Relaxed structures: P21/m HfTe3(10-1) on F-43m SiC(110)

2 cells of HfTe3(10-1) on 6 of SiC(110), with [010] along [1-1-1]; the film is strained by −3.4% and −4.1% in the plane and +1.9% along its normal. The learned potential PET-MAD placed the film on the substrate, for up to three pairs of terminations. DFT then relaxed up to 6 Å on each side of the interface, with the rest of the substrate held and the rest of the film rigid, and the same atoms of each slab alone.

The interface (72 C, 12 Hf, 72 Si and 36 Te atoms), relaxed in r2SCAN+rVV10:
192
Lattice="6.1523 4.3503 0 -6.1523 8.7007 0 0 0 48" pbc="T T F"
C -0.002 1.129 7.377
C -3.079 5.479 7.377
C -0.002 5.479 7.377
C 3.074 5.479 7.377
C -3.079 9.83 7.377
C -0.002 9.83 7.377
Si 1.534 1.952 7.614
Si -1.542 6.303 7.614
Si 1.534 6.303 7.614
Si 4.61 6.303 7.614
Si -1.542 10.653 7.614
Si 1.534 10.653 7.614
Si -0.001 0.003 8.845
Si -3.077 4.353 8.845
Si -0.001 4.353 8.845
Si 3.075 4.353 8.845
Si -3.077 8.703 8.845
Si -0.001 8.703 8.845
C -1.54 3.291 8.883
C 1.536 3.291 8.883
C 4.612 3.291 8.883
C -4.616 7.641 8.883
C -1.54 7.641 8.883
C 1.536 7.641 8.883
C -0.002 1.084 10.427
C -3.078 5.435 10.427
C -0.002 5.435 10.427
C 3.075 5.435 10.427
C -3.078 9.785 10.427
C -0.002 9.785 10.427
Si 1.537 2.173 10.454
Si -1.539 6.523 10.454
Si 1.537 6.523 10.454
Si 4.613 6.523 10.454
Si -1.539 10.874 10.454
Si 1.537 10.874 10.454
Si -0.001 0.002 11.968
C -1.54 3.267 11.972
C 1.537 3.267 11.972
C 4.613 3.267 11.972
Si -3.077 4.353 11.968
Si -0.001 4.353 11.968
Si 3.075 4.353 11.968
C -4.616 7.617 11.972
C -1.54 7.617 11.972
C 1.536 7.617 11.972
Si -3.077 8.703 11.968
Si -0.001 8.703 11.968
C 0 1.088 13.507
Si -1.538 2.175 13.507
Si 1.538 2.175 13.507
C -3.076 5.438 13.507
C 0 5.438 13.507
C 3.076 5.438 13.507
Si -4.614 6.526 13.507
Si -1.538 6.525 13.507
Si 1.538 6.525 13.507
C -3.076 9.788 13.507
C 0 9.788 13.507
Si -1.538 10.876 13.507
Si 0 0 15.045
C -1.538 3.263 15.045
C 1.538 3.263 15.045
C 4.614 3.263 15.045
Si -3.076 4.35 15.045
Si 0 4.35 15.045
Si 3.076 4.35 15.045
C -4.614 7.613 15.045
C -1.538 7.613 15.045
C 1.538 7.613 15.045
Si -3.076 8.701 15.045
Si 0 8.701 15.045
C 0 1.088 16.583
Si -1.538 2.175 16.583
Si 1.538 2.175 16.583
C -3.076 5.438 16.583
C 0 5.438 16.583
C 3.076 5.438 16.583
Si -4.614 6.526 16.583
Si -1.538 6.525 16.583
Si 1.538 6.525 16.583
C -3.076 9.788 16.583
C 0 9.788 16.583
Si -1.538 10.876 16.583
Si 0 0 18.121
C -1.538 3.263 18.121
C 1.538 3.263 18.121
C 4.614 3.263 18.121
Si -3.076 4.35 18.121
Si 0 4.35 18.121
Si 3.076 4.35 18.121
C -4.614 7.613 18.121
C -1.538 7.613 18.121
C 1.538 7.613 18.121
Si -3.076 8.701 18.121
Si 0 8.701 18.121
C 3.08 5.457 19.633
C 0 1.091 19.672
Si -1.53 2.19 19.66
Si 1.542 2.174 19.665
C -3.078 5.437 19.664
C 0.01 5.442 19.669
Si -4.615 6.525 19.663
Si -1.536 6.523 19.662
Si 1.535 6.538 19.662
C -3.075 9.783 19.669
C -0.003 9.79 19.662
Si -1.538 10.873 19.658
Si 3.081 4.355 21.128
C -1.521 3.3 21.19
C 1.547 3.261 21.202
Si -3.081 4.364 21.217
Si 0.022 4.366 21.222
C -4.615 7.596 21.202
C -1.533 7.586 21.194
C 1.528 7.625 21.201
Si -6.142 8.69 21.205
Si -3.071 8.673 21.207
Si -0.015 8.693 21.192
C -1.538 11.96 21.197
C 3.094 5.557 22.609
Si -1.508 2.223 22.709
Si -1.566 10.841 22.746
C 0.004 1.128 22.78
Si 1.592 2.166 22.774
C 0.019 5.429 22.815
C -3.071 5.451 22.771
Si -1.53 6.519 22.789
Si 1.531 6.569 22.777
C -3.078 9.759 22.755
C -0.011 9.802 22.761
Si 1.53 10.867 22.781
Si 3.095 4.296 23.849
Si -0.028 8.508 24.106
Si -0.014 12.888 24.136
C 1.685 3.306 24.243
C 4.553 3.296 24.202
C -4.651 7.624 24.238
C -1.546 7.62 24.225
Si -3.086 8.556 24.234
C -1.529 3.288 24.262
Si 0.1 4.247 24.325
Si -3.075 4.356 24.299
C 1.563 7.677 24.271
Te 4.184 6.381 26.012
Hf 3.517 3.329 26.227
Te -2.77 5.598 26.681
Te -3.096 9.414 26.686
Te 0.76 4.42 26.85
Te 0.405 7.967 26.884
Te 0.225 11.824 26.923
Hf 0.375 1.59 27.717
Te 4.506 4.157 28.809
Hf -0.705 6.127 28.888
Hf 2.359 8.436 28.993
Te -0.421 8.978 29.451
Te -3.43 6.802 29.651
Te 2.114 1.679 29.802
Te -1.109 3.394 29.79
Te 1.933 5.719 29.939
Te -0.757 6.236 32.106
Te 2.319 8.412 32.106
Te 1.605 2.876 32.372
Te 4.682 5.051 32.372
Te -4.111 7.715 32.399
Te -1.035 9.89 32.399
Hf -1.138 3.516 33.021
Hf 1.938 5.691 33.021
Hf -2.003 8.001 34.385
Hf 1.073 10.176 34.385
Te 0.969 3.809 35.003
Te 4.045 5.984 35.003
Te -4.748 8.635 35.042
Te -1.671 10.81 35.042
Te -2.386 5.28 35.302
Te 0.69 7.455 35.302
Te -2.05 8.071 37.453
Te 1.026 10.246 37.453
Te 0.698 0.932 37.844
Te 3.774 3.107 37.844
Te 0.333 4.699 37.889
Te 3.409 6.874 37.889
Hf -2.446 5.367 38.429
Hf 0.63 7.542 38.429
Hf -3.184 9.681 39.641
Hf -0.108 11.856 39.641
Te -0.366 5.677 40.422
Te 2.71 7.852 40.422
Te 0.316 1.465 40.704
Te 3.392 3.64 40.704
Te -3.625 7.044 40.721
Te -0.549 9.219 40.721

The strained slab of P21/m HfTe3(10-1) alone (12 Hf and 36 Te atoms), relaxed in r2SCAN+rVV10:
48
Lattice="6.1523 4.3503 0 -6.1523 8.7007 0 0 0 28" pbc="T T F"
Te 0.557 4.466 6.866
Te 3.633 6.641 6.866
Te -3.377 10.03 6.989
Te -0.301 12.205 6.989
Te -2.717 5.834 7.238
Te 0.359 8.009 7.238
Hf 0.078 1.881 7.989
Hf 3.154 4.056 7.989
Hf -0.621 6.132 9.228
Hf 2.455 8.307 9.228
Te 2.406 1.851 9.723
Te 5.483 4.026 9.723
Te -3.384 6.776 9.784
Te -0.307 8.951 9.784
Te -1.028 3.444 10.207
Te 2.049 5.619 10.207
Te -0.715 6.265 12.402
Te 2.361 8.44 12.402
Te 1.648 2.904 12.668
Te 4.724 5.079 12.668
Te -4.069 7.744 12.695
Te -0.993 9.919 12.695
Hf -1.096 3.544 13.317
Hf 1.98 5.72 13.317
Hf -1.961 8.029 14.681
Hf 1.115 10.204 14.681
Te 1.011 3.838 15.299
Te 4.087 6.013 15.299
Te -4.705 8.663 15.338
Te -1.629 10.838 15.338
Te -2.344 5.308 15.598
Te 0.732 7.483 15.598
Te -2.008 8.1 17.749
Te 1.068 10.275 17.749
Te 0.74 0.96 18.14
Te 3.816 3.135 18.14
Te 0.375 4.727 18.186
Te 3.451 6.903 18.186
Hf -2.404 5.395 18.725
Hf 0.672 7.57 18.725
Hf -3.142 9.71 19.937
Hf -0.066 11.885 19.937
Te -0.324 5.705 20.718
Te 2.752 7.88 20.718
Te 0.358 1.493 21
Te 3.434 3.668 21
Te -3.583 7.072 21.017
Te -0.507 9.247 21.017

The interface (72 C, 12 Hf, 72 Si and 36 Te atoms), relaxed in r2SCAN+rVV10:
192
Lattice="6.1523 4.3503 0 -6.1523 8.7007 0 0 0 51.2" pbc="T T F"
C -0.002 1.129 6.762
C -3.079 5.479 6.762
C -0.002 5.479 6.762
C 3.074 5.479 6.762
C -3.079 9.83 6.762
C -0.002 9.83 6.762
Si 1.534 1.952 7
Si -1.542 6.303 7
Si 1.534 6.303 7
Si 4.61 6.303 7
Si -1.542 10.653 7
Si 1.534 10.653 7
Si -0.001 0.003 8.231
Si -3.077 4.353 8.231
Si -0.001 4.353 8.231
Si 3.075 4.353 8.231
Si -3.077 8.703 8.231
Si -0.001 8.703 8.231
C -1.54 3.291 8.269
C 1.536 3.291 8.269
C 4.612 3.291 8.269
C -4.616 7.641 8.269
C -1.54 7.641 8.269
C 1.536 7.641 8.269
C -0.002 1.084 9.813
Si 1.537 2.173 9.84
C -3.078 5.435 9.813
C -0.002 5.435 9.813
C 3.075 5.435 9.813
Si -1.539 6.523 9.84
Si 1.537 6.523 9.84
Si 4.613 6.523 9.84
C -3.078 9.785 9.813
C -0.002 9.785 9.813
Si -1.539 10.874 9.84
Si 1.537 10.874 9.84
Si -0.001 0.002 11.354
C -1.54 3.267 11.358
C 1.537 3.267 11.358
C 4.613 3.267 11.358
Si -3.077 4.353 11.354
Si -0.001 4.353 11.354
Si 3.075 4.353 11.354
C -4.616 7.617 11.358
C -1.54 7.617 11.358
C 1.536 7.617 11.358
Si -3.077 8.703 11.354
Si -0.001 8.703 11.354
C 0 1.088 12.893
Si -1.538 2.175 12.893
Si 1.538 2.175 12.893
C -3.076 5.438 12.893
C 0 5.438 12.893
C 3.076 5.438 12.893
Si -4.614 6.526 12.893
Si -1.538 6.525 12.893
Si 1.538 6.525 12.893
C -3.076 9.788 12.893
C 0 9.788 12.893
Si -1.538 10.876 12.893
Si 0 0 14.431
C -1.538 3.263 14.431
C 1.538 3.263 14.431
C 4.614 3.263 14.431
Si -3.076 4.35 14.431
Si 0 4.35 14.431
Si 3.076 4.35 14.431
C -4.614 7.613 14.431
C -1.538 7.613 14.431
C 1.538 7.613 14.431
Si -3.076 8.701 14.431
Si 0 8.701 14.431
C 0 1.088 15.969
Si -1.538 2.175 15.969
Si 1.538 2.175 15.969
C -3.076 5.438 15.969
C 0 5.438 15.969
C 3.076 5.438 15.969
Si -4.614 6.526 15.969
Si -1.538 6.525 15.969
Si 1.538 6.525 15.969
C -3.076 9.788 15.969
C 0 9.788 15.969
Si -1.538 10.876 15.969
Si 0 0 17.507
C -1.538 3.263 17.507
C 1.538 3.263 17.507
C 4.614 3.263 17.507
Si -3.076 4.35 17.507
Si 0 4.35 17.507
Si 3.076 4.35 17.507
C -4.614 7.613 17.507
C -1.538 7.613 17.507
C 1.538 7.613 17.507
Si -3.076 8.701 17.507
Si 0 8.701 17.507
C 0.002 1.089 19.044
Si -1.537 2.18 19.049
C -3.074 5.438 19.048
C 0.002 5.439 19.05
C 3.077 5.441 19.044
Si -4.612 6.523 19.047
Si -1.536 6.525 19.04
C -3.078 9.795 19.045
C 0.002 9.789 19.05
Si -1.534 10.879 19.05
Si 1.536 2.182 19.053
Si 1.538 6.53 19.054
C -1.533 3.254 20.581
C 1.541 3.254 20.594
Si 0.004 4.344 20.588
Si 3.076 4.344 20.573
C -4.612 7.598 20.591
C -1.537 7.627 20.571
C 1.538 7.609 20.59
Si -6.147 8.692 20.569
Si -3.084 8.698 20.565
Si 0.012 8.705 20.593
Si 3.078 8.688 20.583
C -1.535 11.954 20.588
C 0.013 1.114 22.125
C -3.065 5.449 22.135
C 0.006 5.469 22.14
C 3.078 5.462 22.122
Si -1.533 6.509 22.074
C -3.067 9.821 22.141
Si -1.533 2.172 22.16
Si 1.532 2.204 22.198
Si 1.552 6.546 22.188
C -0.004 9.793 22.156
Si -1.522 10.882 22.174
Si 1.544 10.859 22.175
Si 3.067 4.168 23.429
Si -3.116 8.52 23.417
Si 0.002 12.867 23.419
Si -0.03 4.21 23.54
Si 3.127 8.538 23.544
C -1.519 3.239 23.62
C 4.617 3.318 23.635
C -1.537 7.623 23.615
Si 0.068 8.615 23.633
C 1.532 3.324 23.672
C -4.618 7.645 23.661
C 1.576 7.652 23.651
Te -1.575 6.178 25.268
Te -0.27 9.742 25.894
Hf -1.313 7.73 27.837
Hf 1.689 9.864 28.04
Te -1.708 4.855 28.231
Te 1.418 7.015 28.174
Te -4.078 8.304 28.223
Te -1.076 10.503 28.83
Te -1.294 7.566 30.878
Te 1.771 9.733 30.934
Te 2.53 2.132 31.005
Te 5.613 4.325 31.038
Te 2.051 6.073 31.034
Te -1.023 3.895 31.067
Hf -3.97 8.092 31.756
Hf -0.91 10.26 31.82
Hf -0.09 5.841 33.078
Hf 2.986 8.017 33.078
Te -0.407 3.043 33.736
Te 2.669 5.218 33.736
Te -3.051 10.04 33.697
Te 0.025 12.215 33.697
Te -2.783 6.387 33.995
Te 0.293 8.563 33.995
Te 0.001 5.71 36.293
Te 3.077 7.886 36.293
Te 0.277 2.055 36.585
Te 3.353 4.23 36.585
Te -2.38 9.058 36.559
Te 0.696 11.233 36.559
Hf -2.691 6.258 37.208
Hf 0.385 8.433 37.208
Hf 1.217 3.99 38.538
Hf 4.293 6.165 38.538
Te 0.869 1.223 39.236
Te 3.945 3.398 39.236
Te -1.731 8.159 39.233
Te 1.345 10.334 39.233
Te -1.494 4.563 39.375
Te 1.582 6.739 39.375
Te 1.357 3.791 41.643
Te 4.434 5.966 41.643
Te -1.109 7.285 42.117
Te 1.967 9.46 42.117
Hf -1.376 4.397 42.332
Hf 1.7 6.572 42.332
Te -0.136 5.899 44.482
Te 2.94 8.074 44.482

The strained slab of P21/m HfTe3(10-1) alone (12 Hf and 36 Te atoms), relaxed in r2SCAN+rVV10:
48
Lattice="6.1523 4.3503 0 -6.1523 8.7007 0 0 0 32" pbc="T T F"
Te -2.469 5.996 6.645
Te -0.405 9.603 6.74
Hf -1.382 7.719 8.774
Hf 1.696 9.896 8.774
Te -1.645 4.832 9.037
Te 1.39 7.064 9.011
Te -1.131 10.628 9.234
Te -4.12 8.331 9.358
Te -1.293 7.603 11.749
Te 1.778 9.775 11.749
Te 2.587 2.17 11.854
Te 5.608 4.307 11.855
Te 2.067 6.101 11.919
Te -1.031 3.957 12.01
Hf -3.98 8.136 12.611
Hf -0.874 10.269 12.725
Hf -0.091 5.892 13.954
Hf 2.985 8.067 13.954
Te -0.409 3.093 14.612
Te 2.668 5.268 14.612
Te -3.053 10.091 14.573
Te 0.024 12.266 14.573
Te -2.784 6.438 14.871
Te 0.292 8.613 14.871
Te 0 5.761 17.169
Te 3.076 7.936 17.169
Te -2.381 9.108 17.435
Te 0.695 11.284 17.435
Te 0.276 2.106 17.462
Te 3.352 4.281 17.462
Hf -2.692 6.309 18.084
Hf 0.384 8.484 18.084
Hf 1.215 4.041 19.415
Hf 4.292 6.216 19.415
Te 0.867 1.273 20.112
Te 3.943 3.448 20.112
Te -1.732 8.21 20.109
Te 1.344 10.385 20.109
Te -1.495 4.614 20.252
Te 1.581 6.789 20.252
Te 1.356 3.841 22.519
Te 4.432 6.016 22.519
Te -1.111 7.335 22.993
Te 1.966 9.51 22.993
Hf -1.378 4.447 23.208
Hf 1.698 6.623 23.208
Te -0.137 5.949 25.359
Te 2.939 8.125 25.359
